Relaxed surfaces of ZnSnO3 (R-3)

Miller indices refer to the conventional cell with roughly a = 5.3 Å, c = 14.1 Å. A slab's termination, or an adsorbate's site, needn't be the most stable one. Unless it was free, the lattice is the bulk crystal's, which may come from another functional.

A (01-12) slab (18 O, 6 Sn and 6 Zn atoms), relaxed in r2SCAN+rVV10:
30
Lattice="5.2888 0 0 0 5.5718 0 0 0 24.3079" pbc="T T F"
O 0.674 3.598 7.126
O 1.756 0.754 7.252
Sn 0.07 1.796 7.614
Zn 2.378 4.35 7.585
O 4.231 0.21 8.213
O 3.621 2.883 8.232
Sn 2.644 1.292 9.067
Zn 5.236 4.286 9.121
O 0.831 2.135 9.507
O 1.857 4.938 9.546
O 3.424 1.154 10.95
O 4.456 3.978 10.993
Zn 0.001 1.855 11.292
Sn 2.644 4.808 11.403
O 1.593 3.234 12.139
O 1.051 0.379 12.168
Sn 0 4.377 12.905
Zn 2.643 1.759 13.016
O 3.478 5.208 13.315
O 4.509 2.459 13.358
O 1.813 1.478 14.801
O 0.787 4.248 14.762
Sn 0.001 2.321 15.241
Zn 2.697 4.9 15.187
O 4.312 0.73 16.076
O 3.702 3.404 16.095
Sn 2.574 1.817 16.694
Zn 0.266 4.835 16.723
O 0.889 2.86 17.056
O 1.97 0.016 17.182

A (01-12) slab (30 O, 10 Sn and 10 Zn atoms), relaxed in r2SCAN+rVV10 with the first 18 atoms held:
50
Lattice="5.2888 0 0 0 5.5718 0 0 0 31.9704" pbc="T T F"
Sn 0 4.377 12.926
Zn 2.644 1.755 13.033
O 4.518 2.451 13.337
O 3.471 5.218 13.286
O 0.771 4.224 14.802
O 1.818 1.457 14.854
Zn 2.644 4.92 15.106
Sn 0 2.298 15.214
O 4.242 0.726 15.97
O 3.691 3.439 16
Sn 2.644 1.867 16.757
Zn 0 4.817 16.864
O 0.827 2.708 17.117
O 1.874 5.513 17.168
O 3.415 1.714 18.634
O 4.462 4.519 18.685
Zn 0 2.41 18.937
Sn 2.644 5.36 19.045
O 0.669 3.596 7.127
O 1.75 0.753 7.251
Sn 0.065 1.795 7.616
Zn 2.374 4.35 7.582
O 4.224 0.208 8.209
O 3.615 2.884 8.232
Sn 2.638 1.292 9.066
Zn 5.23 4.284 9.124
O 0.825 2.13 9.511
O 1.851 4.934 9.544
O 3.418 1.153 10.942
O 4.462 3.979 10.998
Zn 5.283 1.853 11.298
Sn 2.644 4.803 11.393
O 1.053 0.378 12.188
O 1.599 3.235 12.159
O 1.045 0.93 19.812
O 1.592 3.787 19.783
Sn 0.001 4.934 20.577
Zn 2.65 2.312 20.672
O 3.471 0.186 20.973
O 4.515 3.012 21.029
O 0.794 4.803 22.427
O 1.82 2.035 22.459
Zn 2.704 5.453 22.846
Sn 0.006 2.873 22.905
O 4.318 1.281 23.739
O 3.709 3.957 23.762
Sn 2.58 2.37 24.354
Zn 0.271 5.387 24.389
O 0.894 3.412 24.719
O 1.975 0.569 24.843
